Relaxed crystal structures

Mg28CdZn2GeO32 (I4/mmm), relaxed in r2SCANh:
{"group": "I4/mmm", "cell": {"a": 12.002, "c": 8.485}, "sites": [["Mg", "8h", 0.2496, 0.2496, 0], ["Mg", "8i", 0.2525, 0, 0], ["Mg", "8j", 0.2475, 0.5, 0], ["Mg", "16k", 0.1247, 0.6247, 0.25], ["Mg", "16m", 0.1277, 0.1277, 0.2503], ["Cd", "2a", 0, 0, 0], ["Zn", "4c", 0, 0.5, 0], ["Ge", "2b", 0, 0, 0.5], ["O", "4d", 0, 0.5, 0.25], ["O", "4e", 0, 0, 0.2517], ["O", "8f", 0.25, 0.25, 0.25], ["O", "8h", 0.1325, 0.1325, 0], ["O", "8h", 0.3674, 0.3674, 0], ["O", "16l", 0.1252, 0.3748, 0], ["O", "16n", 0, 0.2498, 0.2501]]}

BaMg28CdZn2O32 (I4/mmm), relaxed in r2SCANh:
{"group": "I4/mmm", "cell": {"a": 12.115, "c": 8.6}, "sites": [["Ba", "2a", 0, 0, 0], ["Mg", "8h", 0.2516, 0.2516, 0], ["Mg", "8i", 0.2578, 0, 0], ["Mg", "8j", 0.247, 0.5, 0], ["Mg", "16k", 0.1242, 0.6242, 0.25], ["Mg", "16m", 0.1304, 0.1304, 0.2537], ["Cd", "2b", 0, 0, 0.5], ["Zn", "4c", 0, 0.5, 0], ["O", "4d", 0, 0.5, 0.25], ["O", "4e", 0, 0, 0.2661], ["O", "8f", 0.25, 0.25, 0.25], ["O", "8h", 0.14, 0.14, 0], ["O", "8h", 0.366, 0.366, 0], ["O", "16l", 0.1248, 0.377, 0], ["O", "16n", 0, 0.25, 0.2492]]}

Mg28Cd2ZnGeO32 (I4/mmm), relaxed in r2SCANh:
{"group": "I4/mmm", "cell": {"a": 12.052, "c": 8.525}, "sites": [["Mg", "8h", 0.249, 0.249, 0], ["Mg", "8i", 0.2476, 0, 0], ["Mg", "8j", 0.2502, 0.5, 0], ["Mg", "16k", 0.1276, 0.6276, 0.25], ["Mg", "16m", 0.1261, 0.1261, 0.2482], ["Cd", "4c", 0, 0.5, 0], ["Zn", "2a", 0, 0, 0], ["Ge", "2b", 0, 0, 0.5], ["O", "4d", 0, 0.5, 0.25], ["O", "4e", 0, 0, 0.2379], ["O", "8f", 0.25, 0.25, 0.25], ["O", "8h", 0.1266, 0.1266, 0], ["O", "8h", 0.3692, 0.3692, 0], ["O", "16l", 0.1313, 0.3675, 0], ["O", "16n", 0, 0.2499, 0.2506]]}

BaMg28Cd2ZnO32 (I4/mmm), relaxed in HSE06:
{"group": "I4/mmm", "cell": {"a": 12.207, "c": 8.599}, "sites": [["Ba", "2a", 0, 0, 0], ["Mg", "8h", 0.2518, 0.2518, 0], ["Mg", "8i", 0.2551, 0, 0], ["Mg", "8j", 0.2518, 0.5, 0], ["Mg", "16k", 0.1274, 0.6274, 0.25], ["Mg", "16m", 0.1293, 0.1293, 0.256], ["Cd", "4c", 0, 0.5, 0], ["Zn", "2b", 0, 0, 0.5], ["O", "4d", 0, 0.5, 0.25], ["O", "4e", 0, 0, 0.2784], ["O", "8f", 0.25, 0.25, 0.25], ["O", "8h", 0.1386, 0.1386, 0], ["O", "8h", 0.3707, 0.3707, 0], ["O", "16l", 0.1323, 0.3707, 0], ["O", "16n", 0, 0.2499, 0.2487]]}

SrMg28CdZn2O32 (I4/mmm), relaxed in r2SCANh:
{"group": "I4/mmm", "cell": {"a": 12.047, "c": 8.548}, "sites": [["Sr", "2a", 0, 0, 0], ["Mg", "8h", 0.2502, 0.2502, 0], ["Mg", "8i", 0.2555, 0, 0], ["Mg", "8j", 0.2471, 0.5, 0], ["Mg", "16k", 0.1244, 0.6244, 0.25], ["Mg", "16m", 0.1291, 0.1291, 0.2527], ["Cd", "2b", 0, 0, 0.5], ["Zn", "4c", 0, 0.5, 0], ["O", "4d", 0, 0.5, 0.25], ["O", "4e", 0, 0, 0.2586], ["O", "8f", 0.25, 0.25, 0.25], ["O", "8h", 0.1355, 0.1355, 0], ["O", "8h", 0.3665, 0.3665, 0], ["O", "16l", 0.1249, 0.3758, 0], ["O", "16n", 0, 0.2501, 0.2499]]}

Mg28CdZn2SnO32 (I4/mmm), relaxed in r2SCANh:
{"group": "I4/mmm", "cell": {"a": 12.056, "c": 8.533}, "sites": [["Mg", "8h", 0.2491, 0.2491, 0], ["Mg", "8i", 0.2528, 0, 0], ["Mg", "8j", 0.2452, 0.5, 0], ["Mg", "16k", 0.1244, 0.6244, 0.25], ["Mg", "16m", 0.129, 0.129, 0.2484], ["Cd", "2a", 0, 0, 0], ["Zn", "4c", 0, 0.5, 0], ["Sn", "2b", 0, 0, 0.5], ["O", "4d", 0, 0.5, 0.25], ["O", "4e", 0, 0, 0.2443], ["O", "8f", 0.25, 0.25, 0.25], ["O", "8h", 0.1332, 0.1332, 0], ["O", "8h", 0.3643, 0.3643, 0], ["O", "16l", 0.1244, 0.375, 0], ["O", "16n", 0, 0.2501, 0.2502]]}

CaMg28Cd2ZnO32 (I4/mmm), relaxed in r2SCANh:
{"group": "I4/mmm", "cell": {"a": 12.056, "c": 8.523}, "sites": [["Ca", "2a", 0, 0, 0], ["Mg", "8h", 0.2499, 0.2499, 0], ["Mg", "8i", 0.2506, 0, 0], ["Mg", "8j", 0.2522, 0.5, 0], ["Mg", "16k", 0.1275, 0.6275, 0.25], ["Mg", "16m", 0.1266, 0.1266, 0.2532], ["Cd", "4c", 0, 0.5, 0], ["Zn", "2b", 0, 0, 0.5], ["O", "4d", 0, 0.5, 0.25], ["O", "4e", 0, 0, 0.2615], ["O", "8f", 0.25, 0.25, 0.25], ["O", "8h", 0.1302, 0.1302, 0], ["O", "8h", 0.3732, 0.3732, 0], ["O", "16l", 0.1323, 0.3686, 0], ["O", "16n", 0, 0.2503, 0.2498]]}

Mg28HgCd2ZnO32 (I4/mmm), relaxed in r2SCANh:
{"group": "I4/mmm", "cell": {"a": 12.069, "c": 8.541}, "sites": [["Mg", "8h", 0.2514, 0.2514, 0], ["Mg", "8i", 0.2504, 0, 0], ["Mg", "8j", 0.2524, 0.5, 0], ["Mg", "16k", 0.1276, 0.6276, 0.25], ["Mg", "16m", 0.1264, 0.1264, 0.2524], ["Hg", "2a", 0, 0, 0], ["Cd", "4c", 0, 0.5, 0], ["Zn", "2b", 0, 0, 0.5], ["O", "4d", 0, 0.5, 0.25], ["O", "4e", 0, 0, 0.2679], ["O", "8f", 0.25, 0.25, 0.25], ["O", "8h", 0.1331, 0.1331, 0], ["O", "8h", 0.373, 0.373, 0], ["O", "16l", 0.1326, 0.3691, 0], ["O", "16n", 0, 0.2498, 0.249]]}

PbMg28Cd2ZnO32 (I4/mmm), relaxed in r2SCANh:
{"group": "I4/mmm", "cell": {"a": 12.131, "c": 8.564}, "sites": [["Pb", "2a", 0, 0, 0], ["Mg", "8h", 0.2519, 0.2519, 0], ["Mg", "8i", 0.2529, 0, 0], ["Mg", "8j", 0.2521, 0.5, 0], ["Mg", "16k", 0.1275, 0.6275, 0.25], ["Mg", "16m", 0.128, 0.128, 0.2542], ["Cd", "4c", 0, 0.5, 0], ["Zn", "2b", 0, 0, 0.5], ["O", "4d", 0, 0.5, 0.25], ["O", "4e", 0, 0, 0.2737], ["O", "8f", 0.25, 0.25, 0.25], ["O", "8h", 0.1365, 0.1365, 0], ["O", "8h", 0.3719, 0.3719, 0], ["O", "16l", 0.1326, 0.37, 0], ["O", "16n", 0, 0.2499, 0.2488]]}
